Relaxed crystal structures

ZnGa2TiO6 (R-3m), relaxed in r2SCAN:
{"group": "R-3m", "cell": {"a": 3.048, "c": 44.228}, "sites": [["Zn", "3a", 0, 0, 0], ["Ga", "6c", 0, 0, 0.3989], ["Ti", "3b", 0, 0, 0.5], ["O", "6c", 0, 0, 0.0807], ["O", "6c", 0, 0, 0.1876], ["O", "6c", 0, 0, 0.3587]]}

ZnGa2TiO6 (R3), relaxed in r2SCAN:
{"group": "R3", "cell": {"a": 5.031, "c": 13.613}, "sites": [["Zn", "3a", 0, 0, 0.362], ["Ti", "3a", 0, 0, 0.1468], ["Ga", "3a", 0, 0, 0.6442], ["Ga", "3a", 0, 0, 0.8576], ["O", "9b", 0.3088, -0.0056, 0.2471], ["O", "9b", 0.6877, -0.0271, 0.7505]]}

ZnGa2TiO6 (Imm2), relaxed in r2SCAN:
{"group": "Imm2", "cell": {"a": 5.949, "b": 17.485, "c": 8.299}, "sites": [["Ga", "4d", 0, 0.1625, 0.125], ["Zn", "4d", 0, 0.3374, 0.9021], ["Zn", "2a", 0, 0, 0.8942], ["Zn", "2b", 0, 0.5, 0.1375], ["Ga", "4d", 0, 0.0858, 0.5142], ["Ga", "4d", 0, 0.4133, 0.5174], ["Ti", "8e", 0.2477, 0.1742, 0.7603], ["Ga", "4c", 0.2537, 0, 0.2631], ["O", "4d", 0, 0.254, 0.2429], ["O", "4d", 0, 0.0786, 0.2693], ["O", "4d", 0, 0.0918, 0.7541], ["O", "4d", 0, 0.2413, 0.7836], ["O", "4d", 0, 0.4238, 0.7546], ["O", "4d", 0, 0.4063, 0.2796], ["O", "8e", 0.2531, 0.1585, 0.9992], ["O", "8e", 0.2616, 0.3415, 0.0382], ["O", "4c", 0.2753, 0, 0.0281], ["O", "4c", 0.2234, 0, 0.4981]]}

ZnGa2TiO6 (C2/m), relaxed in r2SCAN:
{"group": "C2/m", "cell": {"a": 10.12, "b": 5.858, "c": 14.489, "beta": 103.47}, "sites": [["Ga", "2b", 0, 0.5, 0], ["Ti", "4e", 0.25, 0.25, 0], ["O", "4i", 0.6914, 0, 0.0707], ["O", "4i", 0.1944, 0, 0.074], ["O", "8j", 0.4403, 0.2536, 0.074], ["Ti", "4i", 0.0437, 0, 0.1452], ["Zn", "4i", 0.736, 0, 0.2141], ["O", "4i", 0.421, 0, 0.2604], ["O", "4i", 0.9318, 0, 0.2413], ["O", "8j", 0.6547, 0.2785, 0.242], ["Ga", "4i", 0.2784, 0, 0.3264], ["Ga", "8j", 0.525, 0.2453, 0.3274], ["O", "4i", 0.1319, 0, 0.3969], ["O", "4i", 0.6251, 0, 0.412], ["O", "8j", 0.8937, 0.2693, 0.4115], ["Ga", "2d", 0.5, 0, 0.5], ["Zn", "4i", 0.8219, 0, 0.4633]]}

ZnGa2TiO6 (Pna21), relaxed in r2SCAN:
{"group": "Pna2_1", "cell": {"a": 5.044, "b": 8.695, "c": 9.446}, "sites": [["Ga", "4a", 0.6811, 0.837, 0], ["Ga", "4a", 0.1943, 0.3533, 0.7677], ["Zn", "4a", 0.808, 0.6494, 0.6956], ["Ti", "4a", 0.679, 0.4612, 0.9875], ["O", "4a", 0.343, 0.8377, 0.8983], ["O", "4a", 0.0216, 0.4816, 0.6231], ["O", "4a", 0.457, 0.6617, 0.6207], ["O", "4a", 0.5188, 0.6725, 0.1217], ["O", "4a", 0.8492, 0.329, 0.862], ["O", "4a", 0.3516, 0.5013, 0.8923]]}

ZnGa2TiO6 (P21/c), relaxed in r2SCAN:
{"group": "P2_1/a", "cell": {"a": 12.392, "b": 6.136, "c": 5.869, "beta": 104.31}, "sites": [["Zn", "4e", 0.8343, 0.8726, 0.7775], ["Ga", "4e", 0.8366, 0.3712, 0.7858], ["Ti", "4e", 0.0901, 0.8902, 0.707], ["Ga", "4e", 0.0905, 0.3789, 0.6808], ["O", "4e", 0.9172, 0.8756, 0.1091], ["O", "4e", 0.9111, 0.3683, 0.1053], ["O", "4e", 0.9278, 0.8734, 0.556], ["O", "4e", 0.9248, 0.3795, 0.57], ["O", "4e", 0.747, 0.132, 0.7427], ["O", "4e", 0.7457, 0.612, 0.7378]]}

ZnGa2TiO6 (I212121), relaxed in r2SCAN:
{"group": "I2_12_12_1", "cell": {"a": 5.879, "b": 17.892, "c": 8.186}, "sites": [["Zn", "8d", -0.0126, 0.085, 0.3849], ["Ga", "4c", 0, 0.25, 0.1183], ["Ti", "4a", 0.4538, 0, 0.25], ["Ga", "8d", 0.0181, 0.1651, 0.7612], ["Ti", "4b", 0.25, 0.4205, 0], ["Ga", "4b", 0.25, 0.75, 0], ["O", "8d", -0.0241, 0.9948, 0.5181], ["O", "8d", -0.0029, 0.1769, 0.5187], ["O", "8d", 0.9826, 0.1656, 0.992], ["O", "8d", 0.2715, 0.0825, 0.2652], ["O", "8d", 0.7237, 0.086, 0.2377], ["O", "8d", 0.2599, 0.2481, 0.255]]}

ZnGa2TiO6 (Cm), relaxed in r2SCAN:
{"group": "Cm", "cell": {"a": 9.989, "b": 5.905, "c": 28.231, "beta": 93}, "sites": [["Ga", "2a", 0, 0, 0.004], ["Ga", "4b", 0.2469, 0.2497, -0.0075], ["O", "2a", 0.1474, 0, 0.9604], ["O", "2a", 0.6502, 0, 0.961], ["O", "4b", 0.4127, 0.2642, 0.9552], ["O", "2a", 0.8332, 0, 0.0316], ["O", "2a", 0.3263, 0, 0.0338], ["O", "4b", 0.6002, 0.2741, 0.04], ["Zn", "2a", 0.5121, 0, 0.0608], ["Ga", "2a", 0.1896, 0, 0.0823], ["Zn", "2a", 0.8535, 0, 0.103], ["Ga", "2a", 0.3678, 0, 0.1684], ["Ga", "4b", 0.6168, 0.2502, 0.1676], ["O", "2a", 0.5286, 0, 0.131], ["O", "2a", 0.0409, 0, 0.1274], ["O", "4b", 0.7715, 0.2749, 0.1267], ["O", "2a", 0.2053, 0, 0.2046], ["O", "2a", 0.6936, 0, 0.208], ["O", "4b", 0.9648, 0.2743, 0.2093], ["Zn", "2a", 0.8799, 0, 0.2329], ["Ga", "2a", 0.5497, 0, 0.2537], ["Zn", "2a", 0.2183, 0, 0.2745], ["Ga", "2a", 0.731, 0, 0.3395], ["Ga", "4b", 0.981, 0.25, 0.3395], ["O", "2a", 0.8928, 0, 0.3026], ["O", "2a", 0.4049, 0, 0.2989], ["O", "4b", 0.134, 0.2745, 0.2982], ["O", "2a", 0.5691, 0, 0.3763], ["O", "2a", 0.0571, 0, 0.3799], ["O", "4b", 0.3281, 0.2743, 0.3806], ["Zn", "2a", 0.2437, 0, 0.4045], ["Ga", "2a", 0.9126, 0, 0.4253], ["Zn", "2a", 0.5812, 0, 0.4462], ["Ga", "2a", 0.0941, 0, 0.5111], ["Ga", "4b", 0.344, 0.2503, 0.511], ["O", "2a", 0.2565, 0, 0.4743], ["O", "2a", 0.7679, 0, 0.4705], ["O", "4b", 0.4968, 0.2746, 0.4697], ["O", "2a", 0.9323, 0, 0.5477], ["O", "2a", 0.4225, 0, 0.5516], ["O", "4b", 0.6903, 0.2753, 0.5521], ["Zn", "2a", 0.6086, 0, 0.5775], ["Ga", "2a", 0.2805, 0, 0.5967], ["Zn", "2a", 0.9434, 0, 0.6175], ["Ti", "4b", 0.7136, 0.242, 0.6816], ["O", "2a", 0.623, 0, 0.6482], ["O", "2a", 0.1263, 0, 0.6446], ["O", "4b", 0.8428, 0.2598, 0.6376], ["O", "2a", 0.8011, 0, 0.7168], ["O", "2a", 0.2982, 0, 0.7189], ["O", "4b", 0.5442, 0.2516, 0.7273], ["Ti", "2a", 0.4594, 0, 0.7579], ["Ti", "2a", 0.9737, 0, 0.7597], ["O", "4b", 0.3811, 0.2503, 0.7951], ["O", "2a", 0.6366, 0, 0.8055], ["O", "2a", 0.1323, 0, 0.8053], ["Ti", "4b", 0.7341, 0.2515, 0.8357], ["O", "2a", 0.8185, 0, 0.8725], ["O", "2a", 0.3119, 0, 0.8731], ["O", "4b", 0.5646, 0.2426, 0.8829], ["Ti", "2a", 0.4967, 0, 0.9213], ["Ti", "2a", 0.9882, 0, 0.9063]]}

ZnGa2TiO6 (Cm), no spin, relaxed in r2SCAN:
{"group": "Cm", "cell": {"a": 9.985, "b": 5.903, "c": 28.202, "beta": 92.8}, "sites": [["Ga", "2a", 0, 0, 0.004], ["Ga", "4b", 0.2466, 0.2479, -0.0067], ["O", "2a", 0.1474, 0, 0.9615], ["O", "2a", 0.6496, 0, 0.962], ["O", "4b", 0.411, 0.2623, 0.9555], ["O", "2a", 0.8329, 0, 0.0321], ["O", "2a", 0.3259, 0, 0.0351], ["O", "4b", 0.5991, 0.2741, 0.041], ["Zn", "2a", 0.5114, 0, 0.0617], ["Ga", "2a", 0.1877, 0, 0.0832], ["Zn", "2a", 0.8519, 0, 0.1034], ["Ga", "2a", 0.3654, 0, 0.1693], ["Ga", "4b", 0.6145, 0.2502, 0.1686], ["O", "2a", 0.5267, 0, 0.1322], ["O", "2a", 0.0387, 0, 0.1285], ["O", "4b", 0.7696, 0.2746, 0.1278], ["O", "2a", 0.2027, 0, 0.2057], ["O", "2a", 0.6908, 0, 0.2093], ["O", "4b", 0.962, 0.2744, 0.2105], ["Zn", "2a", 0.8769, 0, 0.2338], ["Ga", "2a", 0.5464, 0, 0.2547], ["Zn", "2a", 0.2149, 0, 0.2755], ["Ga", "2a", 0.7268, 0, 0.3407], ["Ga", "4b", 0.9768, 0.2501, 0.3406], ["O", "2a", 0.8892, 0, 0.3039], ["O", "2a", 0.4012, 0, 0.3002], ["O", "4b", 0.1303, 0.2743, 0.2995], ["O", "2a", 0.5645, 0, 0.3776], ["O", "2a", 0.0526, 0, 0.3814], ["O", "4b", 0.3236, 0.2744, 0.382], ["Zn", "2a", 0.239, 0, 0.4056], ["Ga", "2a", 0.9075, 0, 0.4264], ["Zn", "2a", 0.5747, 0, 0.4474], ["Ga", "2a", 0.0876, 0, 0.5128], ["Ga", "4b", 0.3364, 0.2515, 0.5121], ["O", "2a", 0.2512, 0, 0.4759], ["O", "2a", 0.7614, 0, 0.4716], ["O", "4b", 0.4906, 0.2745, 0.4714], ["O", "2a", 0.9246, 0, 0.5492], ["O", "2a", 0.4162, 0, 0.554], ["O", "4b", 0.6836, 0.2757, 0.5533], ["Zn", "2a", 0.6057, 0, 0.5792], ["Ti", "2a", 0.2816, 0, 0.6026], ["Zn", "2a", 0.9368, 0, 0.6192], ["Ti", "4b", 0.6963, 0.2426, 0.6878], ["O", "2a", 0.6199, 0, 0.649], ["O", "2a", 0.122, 0, 0.644], ["O", "4b", 0.8381, 0.2609, 0.6386], ["O", "2a", 0.791, 0, 0.7185], ["O", "2a", 0.2879, 0, 0.7186], ["O", "4b", 0.5407, 0.254, 0.7264], ["Ti", "2a", 0.4568, 0, 0.7636], ["Ti", "2a", 0.9633, 0, 0.7638], ["O", "4b", 0.3787, 0.2495, 0.7947], ["O", "2a", 0.6258, 0, 0.8046], ["O", "2a", 0.1239, 0, 0.8057], ["Ti", "4b", 0.7148, 0.2518, 0.8415], ["O", "2a", 0.8095, 0, 0.8717], ["O", "2a", 0.3041, 0, 0.873], ["O", "4b", 0.5646, 0.2403, 0.8827], ["Ti", "2a", 0.4981, 0, 0.9231], ["Ga", "2a", 0.9773, 0, 0.9078]]}

ZnGa2TiO6 (Cm), relaxed in r2SCAN:
{"group": "Cm", "cell": {"a": 10.12, "b": 5.906, "c": 28.618, "beta": 93.18}, "sites": [["Ga", "2a", 0, 0, 0.008], ["Ga", "4b", 0.2488, 0.2504, -0.0046], ["O", "2a", 0.1491, 0, 0.9633], ["O", "2a", 0.6546, 0, 0.9628], ["O", "4b", 0.4132, 0.2641, 0.96], ["O", "2a", 0.8341, 0, 0.0346], ["O", "2a", 0.3261, 0, 0.0364], ["O", "4b", 0.6019, 0.2733, 0.0417], ["Zn", "2a", 0.5119, 0, 0.0622], ["Ga", "2a", 0.1907, 0, 0.0839], ["Zn", "2a", 0.8543, 0, 0.1051], ["Ga", "2a", 0.3674, 0, 0.1686], ["Ga", "4b", 0.6163, 0.2503, 0.1677], ["O", "2a", 0.5274, 0, 0.1315], ["O", "2a", 0.0417, 0, 0.1277], ["O", "4b", 0.7708, 0.2745, 0.1276], ["O", "2a", 0.2055, 0, 0.204], ["O", "2a", 0.6922, 0, 0.2074], ["O", "4b", 0.9646, 0.2735, 0.2083], ["Zn", "2a", 0.8781, 0, 0.2315], ["Ga", "2a", 0.5488, 0, 0.2524], ["Zn", "2a", 0.2179, 0, 0.2733], ["Ga", "2a", 0.7294, 0, 0.3367], ["Ga", "4b", 0.9793, 0.25, 0.3366], ["O", "2a", 0.8904, 0, 0.3002], ["O", "2a", 0.4042, 0, 0.2963], ["O", "4b", 0.1319, 0.274, 0.296], ["O", "2a", 0.568, 0, 0.3726], ["O", "2a", 0.0545, 0, 0.3763], ["O", "4b", 0.3267, 0.2736, 0.3766], ["Zn", "2a", 0.2406, 0, 0.4], ["Ga", "2a", 0.9103, 0, 0.4209], ["Zn", "2a", 0.5794, 0, 0.4419], ["Ga", "2a", 0.0911, 0, 0.5054], ["Ga", "4b", 0.3406, 0.2502, 0.505], ["O", "2a", 0.2525, 0, 0.4687], ["O", "2a", 0.7657, 0, 0.4647], ["O", "4b", 0.4934, 0.2739, 0.4646], ["O", "2a", 0.9292, 0, 0.5409], ["O", "2a", 0.4173, 0, 0.5451], ["O", "4b", 0.6882, 0.2745, 0.5452], ["Zn", "2a", 0.6031, 0, 0.5695], ["Ga", "2a", 0.2766, 0, 0.5896], ["Zn", "2a", 0.9381, 0, 0.6099], ["Ti", "4b", 0.7077, 0.243, 0.6718], ["O", "2a", 0.6169, 0, 0.6379], ["O", "2a", 0.1205, 0, 0.6335], ["O", "4b", 0.8407, 0.2608, 0.6313], ["O", "2a", 0.7647, 0, 0.7123], ["O", "2a", 0.2569, 0, 0.7125], ["O", "4b", 0.5576, 0.2474, 0.7241], ["Ti", "2a", 0.6193, 0, 0.7596], ["Ti", "2a", 0.1211, 0, 0.759], ["O", "4b", 0.7233, 0.2495, 0.7955], ["O", "2a", 0.4723, 0, 0.7996], ["O", "2a", 0.9741, 0, 0.8005], ["Ti", "4b", 0.3798, 0.2455, 0.8312], ["O", "2a", 0.8387, 0, 0.8718], ["O", "2a", 0.3387, 0, 0.8718], ["O", "4b", 0.5461, 0.2424, 0.8848], ["Ti", "2a", 0.4998, 0, 0.9248], ["Ti", "2a", 0.9925, 0, 0.9139]]}

ZnGa2TiO6 (P1), relaxed in r2SCAN:
{"group": "P1", "cell": {"a": 5.933, "b": 10.198, "c": 8.318, "alpha": 64.28, "beta": 90.07, "gamma": 73.19}, "sites": [["Ga", "1a", 0, 0, 0.5], ["Ga", "1a", 0.343, 0.3134, 0.8595], ["Ti", "1a", 0.6535, 0.6691, 0.1771], ["Ga", "1a", 0.1721, 0.6561, 0.6792], ["Ti", "1a", 0.1475, 0.172, 0.6681], ["Ti", "1a", 0.6618, 0.1431, 0.6887], ["Ti", "1a", -0.0008, 0.4837, 0.0371], ["Ga", "1a", 0.5126, 0.4789, 0.0271], ["Ga", "1a", 0.8327, 0.8312, 0.3337], ["Ga", "1a", 0.3376, 0.8337, 0.3372], ["Ga", "1a", 0.9195, 0.165, 0.0371], ["Ga", "1a", 0.4311, 0.1428, 0.323], ["Zn", "1a", 0.7581, 0.4861, 0.6503], ["Zn", "1a", 0.2626, 0.5041, 0.379], ["Zn", "1a", 0.5867, 0.8291, 0.7064], ["Zn", "1a", 0.0935, 0.8126, 0.9802], ["O", "1a", 0.8376, 0.336, 0.0779], ["O", "1a", 0.0058, 0.9909, 0.2627], ["O", "1a", 0.1712, 0.1687, 0.9083], ["O", "1a", 0.6612, 0.1686, 0.9104], ["O", "1a", 0.5145, 0.9748, 0.2809], ["O", "1a", 0.3384, 0.3216, 0.0986], ["O", "1a", 0.6835, 0.1452, 0.4494], ["O", "1a", 0.1735, 0.1454, 0.4478], ["O", "1a", 0.8483, 0.3043, 0.6066], ["O", "1a", 0.6642, 0.6695, 0.415], ["O", "1a", 0.038, 0.4868, 0.7789], ["O", "1a", 0.4811, 0.4863, 0.7845], ["O", "1a", 0.1638, 0.6799, 0.4317], ["O", "1a", 0.3457, 0.3094, 0.6109], ["O", "1a", 0.519, 0.5043, 0.2376], ["O", "1a", 0.9984, 0.4983, 0.2425], ["O", "1a", 0.4955, 0.01, 0.7511], ["O", "1a", 0.6892, 0.643, 0.9452], ["O", "1a", 0.8669, 0.8261, 0.5794], ["O", "1a", 0.308, 0.8266, 0.5819], ["O", "1a", 0.1818, 0.6338, 0.9281], ["O", "1a", 0.9964, 0.0056, 0.7472], ["O", "1a", 0.3563, 0.8145, 0.1153], ["O", "1a", 0.8348, 0.8069, 0.118]]}

ZnGa2TiO6 (C2/m), no spin, relaxed in r2SCAN:
{"group": "I2/m", "cell": {"a": 5.839, "b": 17.817, "c": 8.244, "beta": 91.7}, "sites": [["Zn", "8j", 0.7623, 0.8337, 0.8838], ["Ga", "4i", 0.7292, 0, 0.6196], ["Ti", "4f", 0.25, 0.25, 0.75], ["Ga", "8j", 0.7717, 0.9153, 0.2626], ["Ti", "4g", 0, 0.3303, 0], ["Ga", "2a", 0, 0, 0], ["Ga", "2d", 0.5, 0, 0], ["O", "8j", 0.7681, 0.7423, 0.0148], ["O", "8j", 0.7513, 0.9264, 0.018], ["O", "8j", 0.7298, 0.9159, 0.4918], ["O", "8j", 0.0336, 0.8317, 0.758], ["O", "8j", 0.4835, 0.8331, 0.7407], ["O", "4i", 0.001, 0, 0.7513], ["O", "4i", 0.4773, 0, 0.7582]]}

ZnGa2TiO6 (C2), relaxed in r2SCAN:
{"group": "C2", "cell": {"a": 18.586, "b": 8.332, "c": 11.775, "beta": 108.37}, "sites": [["Ti", "4c", 0.7504, 0.5, 0.1152], ["Ti", "4c", 0.8339, 0.7358, 0.7984], ["Ti", "4c", 0.8224, 0.7495, 0.5358], ["Ti", "4c", 0.8346, 0.7639, 0.2857], ["Ga", "4c", 0.8361, 0.1325, 0.1699], ["Ga", "4c", 0.8361, 0.3659, 0.9168], ["Zn", "4c", 0.8336, 0.1139, 0.667], ["Zn", "4c", 0.8337, 0.3851, 0.4158], ["Ga", "4c", 0.9181, 0.5097, 0.2038], ["Ga", "4c", 0.917, -0.0107, 0.9659], ["Ga", "4c", 0.9136, 0.4951, 0.703], ["Ga", "4c", 0.9146, 0.004, 0.46], ["Ga", "4c", 0.0014, 0.2483, 0.1275], ["Ga", "4c", 0.0005, 0.2507, 0.3772], ["Zn", "4c", 0.0024, 0.8743, 0.2542], ["Zn", "2a", 0, 0.6252, 0], ["Zn", "2b", 0, 0.6245, 0.5], ["O", "4c", 0.9232, 0.2582, 0.2117], ["O", "4c", 0.7515, 0.2625, 0.1401], ["O", "4c", 0.8405, 0.9901, 0.2904], ["O", "4c", 0.831, 1.0217, 0.0318], ["O", "4c", 0.9238, 0.2392, 0.9619], ["O", "4c", 0.7516, 0.2366, 0.8613], ["O", "4c", 0.8312, 0.4776, 0.0495], ["O", "4c", 0.8423, 0.5084, 0.8017], ["O", "4c", 0.9237, 0.2592, 0.7129], ["O", "4c", 0.7387, 0.2323, 0.6225], ["O", "4c", 0.8334, 0.9838, 0.8115], ["O", "4c", 0.8437, 0.9767, 0.5427], ["O", "4c", 0.923, 0.2412, 0.4606], ["O", "4c", 0.7384, 0.2674, 0.3656], ["O", "4c", 0.8428, 0.5217, 0.5503], ["O", "4c", 0.8327, 0.5158, 0.2712], ["O", "4c", 0.0921, 0.7332, 0.292], ["O", "4c", 0.913, 0.7362, 0.2168], ["O", "4c", -0.0015, 0.0155, 0.3868], ["O", "4c", 0, 0.014, 0.1141], ["O", "4c", 0.0879, 0.7645, 0.0544], ["O", "4c", -0.0011, 0.4837, 0.1352], ["O", "4c", 0.0917, 0.7639, 0.5501], ["O", "4c", 0.002, 0.4847, 0.6383]]}

ZnGa2TiO6 (Cm), no spin, relaxed in r2SCAN:
{"group": "Cm", "cell": {"a": 10.015, "b": 5.909, "c": 14.455, "beta": 102.6}, "sites": [["Ga", "2a", 0.004, 0, 0.012], ["Ga", "4b", 0.245, 0.2484, 0.99], ["O", "2a", 0.1299, 0, 0.9254], ["O", "2a", 0.6332, 0, 0.9264], ["O", "4b", 0.3926, 0.2639, 0.9154], ["O", "2a", 0.8503, 0, 0.0673], ["O", "2a", 0.3444, 0, 0.0726], ["O", "4b", 0.6211, 0.2738, 0.0844], ["Zn", "2a", 0.5432, 0, 0.1263], ["Ga", "2a", 0.2304, 0, 0.1692], ["Zn", "2a", 0.9044, 0, 0.2104], ["Ga", "2a", 0.4501, 0, 0.341], ["Ga", "4b", 0.6986, 0.2505, 0.3396], ["O", "2a", 0.5934, 0, 0.2665], ["O", "2a", 0.1033, 0, 0.2589], ["O", "4b", 0.8334, 0.2748, 0.2575], ["O", "2a", 0.3052, 0, 0.4129], ["O", "2a", 0.7965, 0, 0.4206], ["O", "4b", 0.0657, 0.275, 0.4222], ["Zn", "2a", 0.9949, 0, 0.4715], ["Ga", "2a", 0.6769, 0, 0.5114], ["Zn", "2a", 0.3521, 0, 0.5529], ["Ti", "4b", 0.1516, 0.2386, 0.6802], ["O", "2a", 0.0439, 0, 0.6128], ["O", "2a", 0.5476, 0, 0.6049], ["O", "4b", 0.2603, 0.259, 0.5931], ["O", "2a", 0.2504, 0, 0.7536], ["O", "2a", 0.7521, 0, 0.7546], ["O", "4b", 0.0021, 0.2586, 0.768], ["Ti", "2a", 0.9339, 0, 0.8152], ["Ti", "2a", 0.4621, 0, 0.849]]}

ZnGa2TiO6 (P63mc), relaxed in r2SCAN:
{"group": "P6_3mc", "cell": {"a": 8.79, "c": 9.51}, "sites": [["Zn", "6c", 0.4538, 0.5462, 0], ["Ga", "6c", 0.1091, 0.8909, 0.003], ["Ga", "6c", 0.2119, 0.7881, 0.7007], ["Ti", "6c", 0.2167, 0.7833, 0.2862], ["O", "2a", 0, 0, 0.0963], ["O", "2b", "1/3", "2/3", 0.1553], ["O", "2b", "1/3", "2/3", 0.6582], ["O", "6c", 0.1181, 0.8819, 0.3944], ["O", "6c", 0.2158, 0.7842, 0.896], ["O", "6c", 0.4411, 0.5589, 0.3707], ["O", "12d", 0.0172, 0.3351, 0.1363]]}

ZnGa2SnO6 (P63mc), no spin, relaxed in r2SCAN:
{"group": "P6_3mc", "cell": {"a": 8.942, "c": 9.662}, "sites": [["Zn", "6c", 0.4544, 0.5456, 0], ["Ga", "6c", 0.1059, 0.8941, 0.0047], ["Ga", "6c", 0.2127, 0.7873, 0.7081], ["Sn", "6c", 0.2132, 0.7868, 0.286], ["O", "2a", 0, 0, 0.106], ["O", "2b", "1/3", "2/3", 0.1591], ["O", "2b", "1/3", "2/3", 0.6708], ["O", "6c", 0.11, 0.89, 0.4046], ["O", "6c", 0.2147, 0.7853, 0.9021], ["O", "6c", 0.4441, 0.5559, 0.3815], ["O", "12d", 0.0128, 0.3328, 0.1395]]}

ZnGa2SnO6 (R3), no spin, relaxed in r2SCAN:
{"group": "R3", "cell": {"a": 5.141, "c": 13.699}, "sites": [["Zn", "3a", 0, 0, 0.362], ["Sn", "3a", 0, 0, 0.1437], ["Ga", "3a", 0, 0, 0.6387], ["Ga", "3a", 0, 0, 0.8482], ["O", "9b", 0.3172, -0.0018, 0.2412], ["O", "9b", 0.7057, -0.009, 0.7428]]}
